Relaxed crystal structures

YCuSe2 (C2/m), relaxed in HSE06:
{"group": "I2/m", "cell": {"a": 7.109, "b": 4.084, "c": 12.975, "beta": 89.37}, "sites": [["Y", "4i", 0.5048, 0, 0.25], ["Cu", "4i", 0.8374, 0, 0.0624], ["Se", "4i", 0.1668, 0, 0.1285], ["Se", "4i", 0.1721, 0, 0.6226]]}

YCuSe2 (P2/m), relaxed in HSE06:
{"group": "P2/m", "cell": {"a": 7.074, "b": 4.084, "c": 6.492, "beta": 89.39}, "sites": [["Y", "1g", 0.5, 0, 0.5], ["Y", "1f", 0, 0.5, 0.5], ["Cu", "2m", 0.8348, 0, 0.1291], ["Se", "2m", 0.169, 0, 0.2513], ["Se", "2n", 0.6683, 0.5, 0.2493]]}

Y2Cu2TeSe3 (Cm), relaxed in HSE06:
{"group": "Im", "cell": {"a": 7.225, "b": 4.118, "c": 13.413, "beta": 87.43}, "sites": [["Y", "2a", 0.512, 0, 0.253], ["Y", "2a", 0.4934, 0, 0.7531], ["Cu", "2a", 0.8352, 0, 0.0581], ["Cu", "2a", 0.1508, 0, 0.9268], ["Te", "2a", 0.1835, 0, 0.1183], ["Se", "2a", 0.8295, 0, 0.8705], ["Se", "2a", 0.1835, 0, 0.6292], ["Se", "2a", 0.8233, 0, 0.3731]]}

Y2Cu2TeSe3 (Cm), relaxed in HSE06:
{"group": "Im", "cell": {"a": 7.178, "b": 4.169, "c": 13.11, "beta": 90.22}, "sites": [["Y", "2a", 0.5, 0, 0.253], ["Y", "2a", 0.4967, 0, 0.7455], ["Cu", "2a", 0.8517, 0, 0.0571], ["Cu", "2a", 0.1707, 0, 0.9353], ["Se", "2a", 0.167, 0, 0.1276], ["Se", "2a", 0.8368, 0, 0.8674], ["Te", "2a", 0.1551, 0, 0.6048], ["Se", "2a", 0.8287, 0, 0.3716]]}

LiY2CuSe4 (Pm), relaxed in HSE06:
{"group": "Pm", "cell": {"a": 7.097, "b": 4.089, "c": 6.647, "beta": 91.84}, "sites": [["Y", "1a", 0.5, 0, 0.5], ["Y", "1b", -0.0077, 0.5, 0.5025], ["Cu", "1a", 0.8175, 0, 0.1264], ["Li", "1a", 0.1843, 0, 0.8999], ["Se", "1a", 0.1519, 0, 0.2674], ["Se", "1a", 0.8374, 0, 0.7512], ["Se", "1b", 0.6566, 0.5, 0.251], ["Se", "1b", 0.3376, 0.5, 0.7384]]}

LiYTe2 (C2/m), relaxed in HSE06:
{"group": "I2/m", "cell": {"a": 7.597, "b": 4.385, "c": 14.927, "beta": 93.51}, "sites": [["Y", "4i", 0.5012, 0, 0.2499], ["Li", "4i", 0.8057, 0, 0.0504], ["Te", "4i", 0.1511, 0, 0.1329], ["Te", "4i", 0.152, 0, 0.6306]]}

LiYTeSe (C2/m), relaxed in HSE06:
{"group": "I2/m", "cell": {"a": 7.344, "b": 4.287, "c": 14.101, "beta": 95.2}, "sites": [["Y", "4i", 0.4895, 0, 0.2493], ["Li", "4i", 0.8109, 0, 0.04], ["Se", "4i", 0.1393, 0, 0.1392], ["Te", "4i", 0.1478, 0, 0.623]]}

NaYTeSe (P21/m), relaxed in HSE06:
{"group": "P2_1/m", "cell": {"a": 7.394, "b": 4.266, "c": 7.648, "beta": 108.85}, "sites": [["Y", "2e", 0.2606, 0.25, 0.0016], ["Na", "2e", 0.7251, 0.25, 0.4896], ["Te", "2e", -0.0001, 0.25, 0.2436], ["Se", "2e", 0.512, 0.25, 0.7818]]}
